Relaxed structures from a DFT study of F at the Σ9 (114)[1-10] symmetric tilt grain boundary in bcc Mo

They can include metastable forms and reference structures, such as a clean host or a free molecule. Learned potentials proposed many of the starting structures, and made any amorphous part.

A periodic cell (FMo144), relaxed in r2SCAN with the first 20 atoms held:
145
Lattice="8.9117 0 0 0 9.4523 0 0 0 27.2938" pbc="T T T"
Mo 1.114 3.699 0.082
Mo 5.57 3.699 0.082
Mo 3.342 8.425 0.082
Mo 7.798 8.425 0.082
Mo 1.114 1.07 0.304
Mo 5.57 1.07 0.304
Mo 3.342 5.796 0.304
Mo 7.798 5.796 0.304
Mo 3.342 3.192 1.466
Mo 7.798 3.192 1.466
Mo 1.114 7.918 1.466
Mo 5.57 7.918 1.466
Mo 3.342 0.528 25.355
Mo 7.798 0.528 25.355
Mo 1.114 5.255 25.355
Mo 5.57 5.255 25.355
Mo 3.342 3.078 26.033
Mo 7.798 3.078 26.033
Mo 1.114 7.804 26.033
Mo 5.57 7.804 26.033
Mo 3.346 0.622 2.083
Mo 7.801 0.621 2.083
Mo 1.117 5.35 2.077
Mo 5.573 5.349 2.077
Mo 1.12 2.656 2.851
Mo 5.576 2.655 2.851
Mo 3.348 7.381 2.855
Mo 7.802 7.381 2.856
Mo 1.121 0.056 3.549
Mo 5.577 0.054 3.549
Mo 3.35 4.78 3.548
Mo 7.805 4.78 3.549
Mo 3.351 2.122 4.336
Mo 7.806 2.122 4.337
Mo 1.122 6.849 4.331
Mo 5.579 6.848 4.334
Mo 1.124 4.246 5.03
Mo 5.579 4.247 5.034
Mo 3.353 8.969 5.037
Mo 7.808 8.969 5.038
Mo 1.126 1.611 5.793
Mo 5.582 1.612 5.797
Mo 3.354 6.338 5.803
Mo 7.808 6.338 5.805
Mo 3.355 3.723 6.509
Mo 7.811 3.722 6.511
Mo 5.581 8.446 6.51
Mo 1.127 8.45 6.506
Mo 3.356 1.071 7.295
Mo 7.812 1.072 7.296
Mo 1.127 5.813 7.279
Mo 5.583 5.803 7.293
Mo 1.129 3.194 7.989
Mo 5.586 3.185 7.994
Mo 3.357 7.908 8.012
Mo 7.81 7.909 8.012
Mo 1.129 0.551 8.758
Mo 5.583 0.556 8.755
Mo 3.369 5.283 8.767
Mo 7.805 5.281 8.769
Mo 3.365 2.674 9.463
Mo 7.816 2.672 9.469
Mo 1.129 7.396 9.464
Mo 5.587 7.402 9.479
Mo 3.36 0.009 10.25
Mo 1.136 4.772 10.203
Mo 7.813 0.01 10.25
Mo 5.598 4.753 10.264
Mo 1.138 2.137 10.926
Mo 5.588 2.127 10.956
Mo 3.357 6.877 10.988
Mo 7.826 6.879 10.987
Mo 3.389 4.179 11.687
Mo 7.808 4.165 11.699
Mo 1.137 8.916 11.731
Mo 5.582 8.883 11.683
Mo 7.806 1.549 12.332
Mo 3.375 1.574 12.341
Mo 1.135 6.35 12.375
Mo 5.594 6.341 12.384
Mo 1.229 3.762 13.066
Mo 5.59 3.634 13.518
Mo 1.155 1.014 13.683
Mo 5.562 0.994 13.711
Mo 3.374 5.742 13.777
Mo 7.784 5.739 13.759
Mo 3.279 8.363 13.92
Mo 7.825 8.36 13.999
F 0.223 2.987 14.796
Mo 7.695 1.448 15.147
Mo 3.373 1.571 15.117
Mo 1.106 6.228 15.134
Mo 5.548 6.28 15.13
Mo 1.099 8.81 15.731
Mo 3.337 4.117 15.813
Mo 5.535 8.815 15.76
Mo 7.711 4.211 15.87
Mo 5.556 2.075 16.512
Mo 3.32 6.789 16.533
Mo 7.779 6.787 16.531
Mo 1.162 2.041 16.581
Mo 5.535 4.675 17.246
Mo 3.335 9.389 17.21
Mo 7.775 9.393 17.21
Mo 1.112 4.697 17.297
Mo 3.322 2.599 18.027
Mo 7.783 2.606 18.033
Mo 1.097 7.333 18.012
Mo 5.553 7.33 18.016
Mo 1.103 0.477 18.715
Mo 5.551 0.476 18.716
Mo 3.324 5.21 18.749
Mo 7.781 5.213 18.759
Mo 1.1 3.1 19.496
Mo 5.556 3.101 19.486
Mo 3.325 7.834 19.486
Mo 7.784 7.83 19.491
Mo 3.331 0.991 20.193
Mo 7.786 0.991 20.19
Mo 1.102 5.722 20.207
Mo 5.553 5.72 20.198
Mo 3.333 3.633 20.993
Mo 7.785 3.636 20.995
Mo 1.103 8.362 20.985
Mo 5.559 8.363 20.983
Mo 1.104 1.519 21.691
Mo 5.56 1.519 21.692
Mo 3.335 6.252 21.7
Mo 7.785 6.254 21.701
Mo 1.105 4.146 22.446
Mo 5.563 4.144 22.445
Mo 3.333 8.872 22.442
Mo 7.789 8.873 22.443
Mo 3.337 2.023 23.157
Mo 7.791 2.022 23.158
Mo 1.107 6.753 23.16
Mo 5.562 6.751 23.159
Mo 3.339 4.684 23.949
Mo 1.111 9.41 23.945
Mo 5.567 9.409 23.944
Mo 7.794 4.683 23.95
Mo 1.113 2.556 24.656
Mo 5.567 2.557 24.656
Mo 3.34 7.286 24.659
Mo 7.796 7.285 24.658

A periodic cell (FMo144), relaxed in r2SCAN with the first 20 atoms held:
145
Lattice="8.9117 0 0 0 9.4523 0 0 0 27.2938" pbc="T T T"
Mo 1.114 3.699 0.082
Mo 5.57 3.699 0.082
Mo 3.342 8.425 0.082
Mo 7.798 8.425 0.082
Mo 1.114 1.07 0.304
Mo 5.57 1.07 0.304
Mo 3.342 5.796 0.304
Mo 7.798 5.796 0.304
Mo 3.342 3.192 1.466
Mo 7.798 3.192 1.466
Mo 1.114 7.918 1.466
Mo 5.57 7.918 1.466
Mo 3.342 0.528 25.355
Mo 7.798 0.528 25.355
Mo 1.114 5.255 25.355
Mo 5.57 5.255 25.355
Mo 3.342 3.078 26.033
Mo 7.798 3.078 26.033
Mo 1.114 7.804 26.033
Mo 5.57 7.804 26.033
Mo 3.338 0.625 2.08
Mo 7.794 0.626 2.081
Mo 1.111 5.351 2.079
Mo 5.566 5.351 2.08
Mo 1.111 2.658 2.852
Mo 5.566 2.658 2.852
Mo 3.338 7.386 2.851
Mo 7.794 7.385 2.852
Mo 1.109 0.06 3.549
Mo 5.564 0.058 3.549
Mo 3.336 4.785 3.547
Mo 7.792 4.784 3.546
Mo 3.335 2.125 4.339
Mo 7.789 2.125 4.338
Mo 1.105 6.855 4.336
Mo 5.56 6.853 4.336
Mo 1.104 4.252 5.031
Mo 5.561 4.25 5.033
Mo 3.332 8.976 5.036
Mo 7.787 8.977 5.035
Mo 1.102 1.617 5.798
Mo 5.558 1.617 5.797
Mo 3.333 6.347 5.794
Mo 7.784 6.349 5.793
Mo 3.33 3.726 6.508
Mo 7.783 3.729 6.504
Mo 1.101 8.453 6.511
Mo 5.557 8.455 6.512
Mo 3.329 1.081 7.302
Mo 7.783 1.08 7.303
Mo 1.1 5.814 7.288
Mo 5.55 5.812 7.295
Mo 1.097 3.196 7.989
Mo 5.552 3.196 7.999
Mo 3.323 7.924 8.007
Mo 7.782 7.92 7.998
Mo 3.322 5.299 8.744
Mo 7.778 5.303 8.733
Mo 1.1 0.565 8.761
Mo 5.549 0.565 8.763
Mo 3.318 2.68 9.471
Mo 7.781 2.691 9.462
Mo 1.095 7.419 9.485
Mo 5.552 7.413 9.48
Mo 1.109 4.784 10.2
Mo 5.529 4.762 10.245
Mo 3.334 0.013 10.273
Mo 7.774 0.016 10.273
Mo 1.163 2.109 10.906
Mo 5.556 2.144 10.979
Mo 3.32 6.876 10.979
Mo 7.78 6.873 10.974
Mo 7.705 4.279 11.602
Mo 3.333 4.183 11.666
Mo 1.104 8.886 11.72
Mo 5.539 8.885 11.696
Mo 7.692 1.516 12.334
Mo 3.365 1.629 12.377
Mo 1.106 6.323 12.37
Mo 5.551 6.349 12.372
F 0.214 3.068 12.663
Mo 5.57 0.996 13.74
Mo 3.369 5.742 13.715
Mo 7.789 5.747 13.734
Mo 1.14 0.987 13.777
Mo 7.814 8.349 13.911
Mo 3.316 8.362 13.903
Mo 5.593 3.631 14.006
Mo 1.238 3.699 14.422
Mo 3.375 1.521 15.145
Mo 7.804 1.517 15.147
Mo 1.133 6.27 15.134
Mo 5.595 6.269 15.118
Mo 1.129 8.842 15.732
Mo 3.393 4.118 15.799
Mo 7.809 4.111 15.788
Mo 5.587 8.818 15.765
Mo 5.589 2.059 16.53
Mo 3.36 6.794 16.524
Mo 7.823 6.793 16.533
Mo 1.14 2.072 16.556
Mo 5.599 4.672 17.239
Mo 3.359 9.388 17.225
Mo 7.816 9.388 17.22
Mo 1.137 4.688 17.296
Mo 3.366 2.591 18.033
Mo 7.818 2.591 18.029
Mo 1.13 7.317 18.031
Mo 5.589 7.323 18.013
Mo 1.13 0.463 18.721
Mo 5.585 0.469 18.722
Mo 3.369 5.199 18.728
Mo 7.807 5.199 18.729
Mo 1.13 3.102 19.495
Mo 5.587 3.095 19.49
Mo 3.36 7.822 19.48
Mo 7.811 7.824 19.481
Mo 3.357 0.984 20.196
Mo 7.812 0.984 20.195
Mo 1.129 5.724 20.216
Mo 5.583 5.716 20.203
Mo 3.355 3.632 20.991
Mo 7.811 3.633 20.989
Mo 1.127 8.362 20.988
Mo 5.582 8.358 20.984
Mo 1.124 1.517 21.695
Mo 5.581 1.518 21.692
Mo 3.353 6.247 21.692
Mo 7.808 6.247 21.691
Mo 1.123 4.143 22.447
Mo 5.578 4.143 22.444
Mo 3.351 8.868 22.441
Mo 7.807 8.869 22.441
Mo 3.349 2.021 23.158
Mo 7.805 2.021 23.158
Mo 1.121 6.749 23.165
Mo 5.577 6.749 23.161
Mo 3.348 4.682 23.947
Mo 7.803 4.681 23.946
Mo 1.119 9.408 23.945
Mo 5.575 9.408 23.944
Mo 1.118 2.557 24.656
Mo 5.573 2.556 24.657
Mo 3.347 7.283 24.654
Mo 7.802 7.283 24.654

A periodic cell (FMo144), relaxed in r2SCAN with the first 20 atoms held:
145
Lattice="8.9117 0 0 0 9.4523 0 0 0 27.2938" pbc="T T T"
Mo 1.114 3.699 0.082
Mo 5.57 3.699 0.082
Mo 3.342 8.425 0.082
Mo 7.798 8.425 0.082
Mo 1.114 1.07 0.304
Mo 5.57 1.07 0.304
Mo 3.342 5.796 0.304
Mo 7.798 5.796 0.304
Mo 3.342 3.192 1.466
Mo 7.798 3.192 1.466
Mo 1.114 7.918 1.466
Mo 5.57 7.918 1.466
Mo 3.342 0.528 25.355
Mo 7.798 0.528 25.355
Mo 1.114 5.255 25.355
Mo 5.57 5.255 25.355
Mo 3.342 3.078 26.033
Mo 7.798 3.078 26.033
Mo 1.114 7.804 26.033
Mo 5.57 7.804 26.033
Mo 3.342 0.623 2.084
Mo 7.798 0.624 2.083
Mo 1.114 5.35 2.081
Mo 5.57 5.35 2.082
Mo 1.116 2.658 2.854
Mo 5.571 2.657 2.856
Mo 3.342 7.383 2.853
Mo 7.799 7.382 2.853
Mo 1.114 0.057 3.55
Mo 5.571 0.056 3.55
Mo 3.342 4.784 3.552
Mo 7.799 4.782 3.55
Mo 3.343 2.126 4.34
Mo 7.797 2.125 4.339
Mo 1.114 6.851 4.34
Mo 5.57 6.85 4.342
Mo 1.113 4.249 5.037
Mo 5.569 4.249 5.039
Mo 3.343 8.974 5.04
Mo 7.798 8.975 5.038
Mo 1.113 1.616 5.798
Mo 5.571 1.616 5.802
Mo 3.341 6.343 5.799
Mo 7.797 6.342 5.802
Mo 3.342 3.724 6.514
Mo 7.797 3.726 6.515
Mo 1.114 8.451 6.512
Mo 5.567 8.451 6.514
Mo 3.34 1.083 7.3
Mo 7.795 1.077 7.303
Mo 1.117 5.806 7.304
Mo 5.565 5.806 7.308
Mo 1.111 3.193 8.001
Mo 5.569 3.194 8.007
Mo 3.342 7.92 8.012
Mo 7.794 7.916 8.002
Mo 1.11 0.565 8.756
Mo 5.567 0.566 8.765
Mo 3.345 5.295 8.756
Mo 7.797 5.295 8.76
Mo 3.335 2.676 9.474
Mo 7.794 2.68 9.477
Mo 1.107 7.409 9.477
Mo 5.575 7.411 9.478
Mo 3.336 0.01 10.242
Mo 7.797 0.023 10.265
Mo 1.1 4.752 10.266
Mo 5.57 4.755 10.281
Mo 1.118 2.139 10.961
Mo 5.559 2.134 10.973
Mo 3.344 6.881 10.979
Mo 7.799 6.886 10.978
Mo 7.819 4.196 11.617
Mo 3.309 4.202 11.663
Mo 1.112 8.908 11.687
Mo 5.572 8.904 11.705
Mo 7.821 1.556 12.333
Mo 3.321 1.571 12.351
Mo 1.102 6.382 12.373
Mo 5.588 6.395 12.377
Mo 1.099 1.026 13.72
Mo 5.579 1.003 13.722
Mo 4.897 3.62 13.746
F 7.08 3.692 13.743
Mo 3.349 5.807 13.739
Mo 7.881 5.773 13.745
Mo 1.474 3.641 13.766
Mo 7.791 8.338 13.956
Mo 3.345 8.439 14.005
Mo 3.317 1.521 15.131
Mo 7.815 1.504 15.142
Mo 1.103 6.298 15.134
Mo 5.583 6.314 15.134
Mo 3.311 4.146 15.825
Mo 1.111 8.836 15.766
Mo 5.562 8.834 15.757
Mo 7.819 4.135 15.862
Mo 1.116 2.074 16.52
Mo 5.559 2.071 16.504
Mo 3.338 6.8 16.533
Mo 7.796 6.8 16.535
Mo 1.1 4.67 17.233
Mo 5.567 4.673 17.223
Mo 3.334 9.392 17.239
Mo 7.794 9.405 17.212
Mo 3.334 2.593 18.027
Mo 7.793 2.6 18.017
Mo 1.106 7.329 18.02
Mo 5.574 7.33 18.02
Mo 1.107 0.48 18.718
Mo 5.568 0.48 18.712
Mo 3.345 5.211 18.743
Mo 7.795 5.21 18.737
Mo 1.11 3.101 19.482
Mo 5.569 3.103 19.476
Mo 3.341 7.833 19.482
Mo 7.793 7.829 19.49
Mo 3.34 0.994 20.195
Mo 7.794 0.99 20.191
Mo 1.116 5.718 20.191
Mo 5.564 5.717 20.19
Mo 3.341 3.633 20.989
Mo 7.796 3.635 20.986
Mo 1.113 8.363 20.984
Mo 5.567 8.363 20.983
Mo 1.112 1.52 21.691
Mo 5.57 1.52 21.689
Mo 3.34 6.251 21.697
Mo 7.796 6.251 21.693
Mo 1.113 4.145 22.442
Mo 5.569 4.145 22.44
Mo 3.341 8.872 22.439
Mo 7.796 8.873 22.441
Mo 3.341 2.024 23.158
Mo 7.796 2.024 23.157
Mo 1.112 6.75 23.156
Mo 5.57 6.749 23.155
Mo 3.342 4.684 23.945
Mo 7.798 4.682 23.947
Mo 1.113 9.409 23.945
Mo 5.571 9.409 23.945
Mo 1.114 2.558 24.655
Mo 5.57 2.558 24.653
Mo 3.343 7.285 24.658
Mo 7.798 7.282 24.657

A periodic cell (FMo144), relaxed in r2SCAN with the first 20 atoms held:
145
Lattice="8.9117 0 0 0 9.4523 0 0 0 27.2938" pbc="T T T"
Mo 1.114 3.699 0.082
Mo 5.57 3.699 0.082
Mo 3.342 8.425 0.082
Mo 7.798 8.425 0.082
Mo 1.114 1.07 0.304
Mo 5.57 1.07 0.304
Mo 3.342 5.796 0.304
Mo 7.798 5.796 0.304
Mo 3.342 3.192 1.466
Mo 7.798 3.192 1.466
Mo 1.114 7.918 1.466
Mo 5.57 7.918 1.466
Mo 3.342 0.528 25.355
Mo 7.798 0.528 25.355
Mo 1.114 5.255 25.355
Mo 5.57 5.255 25.355
Mo 3.342 3.078 26.033
Mo 7.798 3.078 26.033
Mo 1.114 7.804 26.033
Mo 5.57 7.804 26.033
Mo 3.343 0.617 2.083
Mo 7.798 0.617 2.084
Mo 1.114 5.344 2.08
Mo 5.57 5.344 2.08
Mo 1.115 2.647 2.855
Mo 5.571 2.647 2.856
Mo 3.344 7.373 2.856
Mo 7.799 7.373 2.856
Mo 1.116 0.045 3.552
Mo 5.572 0.044 3.552
Mo 3.344 4.77 3.551
Mo 7.8 4.77 3.552
Mo 3.344 2.109 4.337
Mo 7.8 2.109 4.337
Mo 1.116 6.837 4.333
Mo 5.572 6.836 4.335
Mo 1.117 4.229 5.034
Mo 5.572 4.229 5.036
Mo 3.345 8.955 5.039
Mo 7.801 8.955 5.039
Mo 1.116 1.592 5.802
Mo 5.572 1.592 5.806
Mo 3.345 6.319 5.805
Mo 7.799 6.319 5.805
Mo 3.345 3.701 6.514
Mo 7.8 3.701 6.515
Mo 1.116 8.43 6.514
Mo 5.572 8.426 6.516
Mo 3.344 1.049 7.297
Mo 7.8 1.05 7.297
Mo 1.116 5.788 7.281
Mo 5.572 5.779 7.293
Mo 1.116 3.161 8.001
Mo 5.572 3.156 8.004
Mo 3.347 7.886 8.01
Mo 7.798 7.887 8.01
Mo 1.116 0.518 8.777
Mo 5.572 0.523 8.777
Mo 3.352 5.249 8.772
Mo 7.793 5.249 8.772
Mo 3.348 2.639 9.472
Mo 7.799 2.638 9.475
Mo 1.116 7.365 9.469
Mo 5.572 7.369 9.481
Mo 1.117 4.729 10.207
Mo 5.575 4.713 10.261
Mo 3.342 9.435 10.266
Mo 7.803 9.437 10.266
Mo 1.118 2.105 10.944
Mo 5.572 2.104 10.964
Mo 3.342 6.833 10.965
Mo 7.806 6.834 10.962
Mo 3.349 4.138 11.717
Mo 7.798 4.138 11.721
Mo 5.574 8.859 11.721
Mo 1.118 8.866 11.761
Mo 3.355 1.549 12.368
Mo 7.792 1.552 12.376
Mo 1.117 6.284 12.354
Mo 5.572 6.289 12.368
Mo 1.137 3.715 13.127
Mo 5.573 3.651 13.514
Mo 3.316 8.373 13.494
Mo 7.819 8.378 13.475
Mo 5.566 1.009 13.748
Mo 1.117 1.054 13.746
Mo 3.371 5.761 13.766
Mo 7.772 5.772 13.757
Mo 7.749 1.541 15.126
Mo 3.38 1.567 15.122
Mo 1.125 6.443 15.112
Mo 5.568 6.351 15.115
F 0.998 3.803 15.295
Mo 3.437 4.158 15.818
Mo 7.681 4.151 15.796
Mo 1.115 8.891 15.764
Mo 5.566 8.881 15.793
Mo 5.566 2.086 16.511
Mo 3.339 6.846 16.507
Mo 7.799 6.842 16.503
Mo 1.122 1.994 16.555
Mo 5.561 4.706 17.202
Mo 3.35 9.424 17.23
Mo 7.786 9.421 17.229
Mo 1.112 4.736 17.27
Mo 3.345 2.639 18.014
Mo 7.789 2.639 18.013
Mo 1.113 7.366 18.009
Mo 5.57 7.365 18.011
Mo 1.112 0.504 18.738
Mo 5.568 0.509 18.734
Mo 3.33 5.242 18.731
Mo 7.805 5.24 18.726
Mo 1.111 3.132 19.477
Mo 5.567 3.134 19.481
Mo 3.338 7.856 19.48
Mo 7.798 7.855 19.479
Mo 3.342 1.02 20.187
Mo 7.794 1.02 20.187
Mo 1.111 5.744 20.188
Mo 5.57 5.746 20.188
Mo 3.341 3.661 20.983
Mo 7.796 3.66 20.984
Mo 1.113 8.385 20.987
Mo 5.569 8.386 20.985
Mo 1.113 1.544 21.693
Mo 5.569 1.543 21.694
Mo 3.347 6.27 21.692
Mo 7.791 6.27 21.691
Mo 1.113 4.163 22.439
Mo 5.569 4.161 22.44
Mo 3.342 8.889 22.44
Mo 7.796 8.889 22.439
Mo 3.341 2.037 23.154
Mo 7.797 2.036 23.154
Mo 1.113 6.763 23.152
Mo 5.569 6.761 23.155
Mo 3.343 4.693 23.946
Mo 7.798 4.692 23.947
Mo 1.114 9.421 23.947
Mo 5.57 9.419 23.946
Mo 1.114 2.566 24.656
Mo 5.57 2.565 24.656
Mo 3.341 7.291 24.654
Mo 7.8 7.291 24.654

A periodic cell (FMo144), relaxed in r2SCAN with the first 20 atoms held:
145
Lattice="8.9117 0 0 0 9.4523 0 0 0 27.2938" pbc="T T T"
Mo 1.114 3.699 0.082
Mo 5.57 3.699 0.082
Mo 3.342 8.425 0.082
Mo 7.798 8.425 0.082
Mo 1.114 1.07 0.304
Mo 5.57 1.07 0.304
Mo 3.342 5.796 0.304
Mo 7.798 5.796 0.304
Mo 3.342 3.192 1.466
Mo 7.798 3.192 1.466
Mo 1.114 7.918 1.466
Mo 5.57 7.918 1.466
Mo 3.342 0.528 25.355
Mo 7.798 0.528 25.355
Mo 1.114 5.255 25.355
Mo 5.57 5.255 25.355
Mo 3.342 3.078 26.033
Mo 7.798 3.078 26.033
Mo 1.114 7.804 26.033
Mo 5.57 7.804 26.033
Mo 3.347 0.615 2.079
Mo 7.803 0.616 2.077
Mo 1.12 5.34 2.081
Mo 5.576 5.34 2.079
Mo 3.35 7.367 2.849
Mo 7.806 7.367 2.85
Mo 1.122 2.642 2.85
Mo 5.578 2.642 2.851
Mo 1.125 0.037 3.546
Mo 5.581 0.037 3.547
Mo 7.809 4.764 3.549
Mo 3.352 4.763 3.55
Mo 3.356 2.1 4.326
Mo 7.813 2.101 4.329
Mo 1.128 6.827 4.331
Mo 5.585 6.826 4.331
Mo 1.131 4.219 5.033
Mo 5.587 4.219 5.03
Mo 3.36 8.945 5.027
Mo 7.813 8.946 5.028
Mo 1.133 1.583 5.794
Mo 5.59 1.584 5.794
Mo 3.361 6.308 5.791
Mo 7.818 6.307 5.794
Mo 3.364 3.69 6.509
Mo 7.818 3.687 6.507
Mo 1.135 8.413 6.505
Mo 5.593 8.412 6.504
Mo 3.368 1.044 7.274
Mo 7.822 1.039 7.281
Mo 1.136 5.761 7.288
Mo 5.595 5.761 7.286
Mo 1.136 3.142 8
Mo 5.599 3.142 7.994
Mo 3.366 7.868 7.989
Mo 7.827 7.868 7.989
Mo 1.141 0.511 8.752
Mo 5.603 0.508 8.752
Mo 3.367 5.223 8.756
Mo 7.829 5.23 8.765
Mo 3.371 2.617 9.46
Mo 7.828 2.623 9.468
Mo 1.143 7.344 9.459
Mo 5.611 7.336 9.454
Mo 5.603 4.682 10.245
Mo 3.374 9.43 10.207
Mo 7.84 9.42 10.235
Mo 1.146 4.69 10.258
Mo 5.606 2.088 10.943
Mo 3.387 6.8 10.929
Mo 1.149 2.091 10.954
Mo 7.839 6.804 10.955
Mo 3.369 4.116 11.727
Mo 7.839 4.113 11.718
Mo 5.647 8.845 11.674
Mo 1.134 8.857 11.659
Mo 3.387 1.574 12.328
Mo 5.638 6.21 12.343
Mo 7.824 1.553 12.359
Mo 1.133 6.284 12.371
Mo 3.626 8.208 13.084
Mo 1.118 3.603 13.508
Mo 5.588 3.629 13.488
Mo 7.813 8.357 13.47
Mo 5.59 1.015 13.756
Mo 1.04 1.055 13.753
Mo 3.327 5.723 13.756
Mo 7.812 5.727 13.759
F 2.402 9.063 14.503
Mo 7.787 1.583 15.132
Mo 3.376 1.65 15.127
Mo 5.544 6.328 15.118
Mo 1.073 6.272 15.157
Mo 3.328 4.141 15.795
Mo 7.773 4.138 15.794
Mo 5.537 8.882 15.825
Mo 0.953 8.814 15.975
Mo 1.099 2.103 16.529
Mo 5.537 2.115 16.506
Mo 3.306 6.816 16.536
Mo 7.745 6.809 16.52
Mo 1.078 4.691 17.229
Mo 5.547 4.698 17.219
Mo 3.324 9.435 17.295
Mo 7.727 9.428 17.262
Mo 3.311 2.634 18.019
Mo 7.768 2.633 18.018
Mo 5.537 7.355 18.02
Mo 1.074 7.343 18.055
Mo 5.538 0.51 18.749
Mo 3.316 5.231 18.732
Mo 7.768 5.228 18.738
Mo 1.081 0.51 18.766
Mo 1.091 3.121 19.49
Mo 5.542 3.124 19.48
Mo 3.318 7.846 19.501
Mo 7.764 7.841 19.497
Mo 3.319 1.015 20.205
Mo 7.772 1.015 20.199
Mo 1.091 5.728 20.199
Mo 5.546 5.733 20.188
Mo 3.324 3.65 20.989
Mo 7.777 3.651 20.989
Mo 1.092 8.376 21
Mo 5.548 8.378 20.996
Mo 1.095 1.541 21.705
Mo 5.554 1.539 21.701
Mo 3.325 6.261 21.699
Mo 7.778 6.262 21.7
Mo 1.099 4.157 22.443
Mo 5.556 4.156 22.442
Mo 3.327 8.883 22.447
Mo 7.783 8.881 22.446
Mo 3.33 2.034 23.161
Mo 7.785 2.032 23.161
Mo 1.102 6.756 23.162
Mo 5.558 6.757 23.158
Mo 3.335 4.689 23.948
Mo 7.79 4.689 23.949
Mo 1.107 9.416 23.953
Mo 5.564 9.416 23.951
Mo 1.11 2.562 24.661
Mo 5.565 2.563 24.661
Mo 3.338 7.288 24.659
Mo 7.793 7.288 24.66

A periodic cell (FMo144), relaxed in r2SCAN with the first 20 atoms held:
145
Lattice="8.9117 0 0 0 9.4523 0 0 0 27.2938" pbc="T T T"
Mo 1.114 3.699 0.082
Mo 5.57 3.699 0.082
Mo 3.342 8.425 0.082
Mo 7.798 8.425 0.082
Mo 1.114 1.07 0.304
Mo 5.57 1.07 0.304
Mo 3.342 5.796 0.304
Mo 7.798 5.796 0.304
Mo 3.342 3.192 1.466
Mo 7.798 3.192 1.466
Mo 1.114 7.918 1.466
Mo 5.57 7.918 1.466
Mo 3.342 0.528 25.355
Mo 7.798 0.528 25.355
Mo 1.114 5.255 25.355
Mo 5.57 5.255 25.355
Mo 3.342 3.078 26.033
Mo 7.798 3.078 26.033
Mo 1.114 7.804 26.033
Mo 5.57 7.804 26.033
Mo 3.349 0.616 2.078
Mo 7.804 0.616 2.08
Mo 1.119 5.343 2.079
Mo 5.576 5.344 2.077
Mo 1.123 2.645 2.849
Mo 5.578 2.644 2.85
Mo 3.351 7.372 2.851
Mo 7.806 7.372 2.85
Mo 1.125 0.041 3.55
Mo 5.582 0.042 3.548
Mo 3.354 4.767 3.546
Mo 7.81 4.767 3.546
Mo 3.358 2.106 4.331
Mo 7.813 2.106 4.331
Mo 1.129 6.832 4.327
Mo 5.586 6.833 4.329
Mo 1.133 4.226 5.027
Mo 5.587 4.227 5.028
Mo 3.361 8.952 5.03
Mo 7.816 8.952 5.033
Mo 1.135 1.589 5.791
Mo 5.591 1.588 5.794
Mo 3.364 6.318 5.794
Mo 7.818 6.317 5.794
Mo 3.367 3.695 6.504
Mo 7.821 3.696 6.505
Mo 1.138 8.425 6.509
Mo 5.592 8.422 6.507
Mo 3.369 1.044 7.285
Mo 7.822 1.045 7.287
Mo 1.142 5.78 7.274
Mo 5.596 5.775 7.281
Mo 1.14 3.152 7.99
Mo 5.602 3.152 7.989
Mo 3.373 7.879 7.994
Mo 7.822 7.879 7.999
Mo 1.141 0.508 8.756
Mo 5.603 0.516 8.765
Mo 3.378 5.245 8.752
Mo 7.827 5.249 8.752
Mo 3.386 2.623 9.453
Mo 7.83 2.63 9.458
Mo 1.145 7.356 9.46
Mo 5.603 7.361 9.468
Mo 1.15 4.717 10.208
Mo 5.615 4.707 10.236
Mo 3.378 9.421 10.245
Mo 7.832 9.429 10.258
Mo 1.162 2.087 10.929
Mo 3.381 6.828 10.943
Mo 5.614 2.091 10.955
Mo 7.836 6.831 10.954
Mo 3.423 4.133 11.674
Mo 7.821 4.144 11.659
Mo 1.144 8.856 11.726
Mo 5.614 8.853 11.718
Mo 3.414 1.498 12.342
Mo 1.162 6.315 12.328
Mo 7.82 1.571 12.371
Mo 5.6 6.293 12.36
Mo 1.403 3.496 13.084
Mo 5.588 3.646 13.47
Mo 7.804 8.345 13.506
Mo 3.364 8.37 13.489
Mo 1.102 1.012 13.756
Mo 5.587 1.015 13.76
Mo 3.367 5.755 13.755
Mo 7.728 5.796 13.753
F 0.177 4.349 14.502
Mo 3.319 1.616 15.118
Mo 5.562 6.323 15.132
Mo 1.152 6.391 15.127
Mo 7.76 1.56 15.157
Mo 3.313 4.169 15.824
Mo 1.103 8.882 15.795
Mo 5.548 8.879 15.794
Mo 7.642 4.103 15.975
Mo 1.081 2.103 16.536
Mo 5.52 2.096 16.521
Mo 7.786 6.843 16.529
Mo 3.313 6.854 16.505
Mo 3.322 9.437 17.218
Mo 7.765 9.43 17.229
Mo 1.1 4.722 17.294
Mo 5.502 4.715 17.262
Mo 3.312 2.64 18.02
Mo 1.086 7.373 18.019
Mo 5.543 7.372 18.018
Mo 7.761 2.63 18.055
Mo 1.09 0.516 18.732
Mo 5.543 0.513 18.738
Mo 3.313 5.247 18.749
Mo 7.768 5.247 18.766
Mo 1.093 3.13 19.501
Mo 5.538 3.125 19.497
Mo 3.316 7.861 19.48
Mo 7.777 7.858 19.49
Mo 3.32 1.017 20.188
Mo 7.777 1.012 20.199
Mo 1.093 5.751 20.205
Mo 5.546 5.751 20.199
Mo 3.322 3.66 20.996
Mo 7.778 3.659 21
Mo 1.097 8.384 20.989
Mo 5.551 8.385 20.989
Mo 1.099 1.542 21.699
Mo 5.551 1.543 21.7
Mo 3.328 6.272 21.701
Mo 7.78 6.274 21.705
Mo 1.1 4.163 22.446
Mo 5.556 4.161 22.446
Mo 3.329 8.888 22.441
Mo 7.784 8.889 22.443
Mo 3.331 2.036 23.158
Mo 7.787 2.035 23.162
Mo 1.103 6.765 23.161
Mo 5.558 6.764 23.161
Mo 1.108 9.419 23.949
Mo 5.563 9.419 23.949
Mo 3.337 4.694 23.951
Mo 7.792 4.693 23.953
Mo 1.111 2.564 24.659
Mo 5.566 2.564 24.66
Mo 3.337 7.292 24.661
Mo 7.794 7.291 24.661
